Crystal record: AcAt3 (P63/m)

The starting structure is a guess, made by putting other elements into another crystal's structure, with its cell estimated from like compounds, by learned potentials and a fit to DFT's volumes.

Our DFT code relaxed the cell in HSE06, with our DFT code's soft PAW datasets, plane waves to 620 eV, Gaussian smearing of 0.02 eV. That geometry also served for r2SCAN+SOC (our DFT code). A copy was also relaxed with r2SCAN (our DFT code).

Computing times, on virtual CPUs of a shared AMD EPYC server
Method | k-points | One run
HSE06 (our DFT code) | 3×3×5 | 73 s on 8 CPUs
HSE06 (VASP) | 2×2×3 | not given
r2SCAN (our DFT code) | 3×3×5 | 34 s on 2 CPUs
r2SCAN+SOC (our DFT code) | 3×3×5 | 62 s on 4 CPUs
SCAN+rVV10 (VASP) | 3×3×5 | not given
sX-LDA (VASP) | 2×2×3 | not given
One run is the wall time to compute the 8-atom cell from scratch, at fixed geometry with those k-points, plus any analysis of its bands, orbitals and charges, which differs between methods. Semilocal runs correct the energies, forces and stresses of HSE06 (VASP) and sX-LDA (VASP) for a coarse k-mesh, and a single run's time leaves them out.

Spin-orbit coupling splits the 6p bands of At by 2 eV or more, so the gaps, masses and densities of states of a method without it are rough.

The crystal is hexagonal (P63/m). Its primitive cell in POSCAR format:
AcAt3
1.0
9.2822 0 0
-4.6411 8.0386 0
0 0 4.9632
At Ac
6 2
Direct
0.3848 0.0872 0.25
0.6152 0.9128 0.75
0.2976 0.3848 0.75
0.7024 0.6152 0.25
0.9128 0.2976 0.25
0.0872 0.7024 0.75
0.3333 0.6667 0.25
0.6667 0.3333 0.75

Property | HSE06 | r2SCAN | r2SCAN+SOC
Band gap (eV) | 3.23 | 2.89 | 1.96
Formation energy (eV/atom) | −1.962 | −1.886 | n/a
Volume per atom (Å³) | 46.29 | 46.90 | n/a
Harmonic-mean electron mass (m_e) | n/a | 0.759 | 0.759
Harmonic-mean hole mass (m_e) | n/a | 0.59 | 0.41

In HSE06 the gap is direct; the valence edge is mainly At p; the conduction edge is mainly Ac d and At p. The machine-learned potential PET-MAD-S 1.6 has no result, as it relaxes the parent to another structure.

At 0 K, PBEsol in our DFT code finds no imaginary vibration at the zone centre.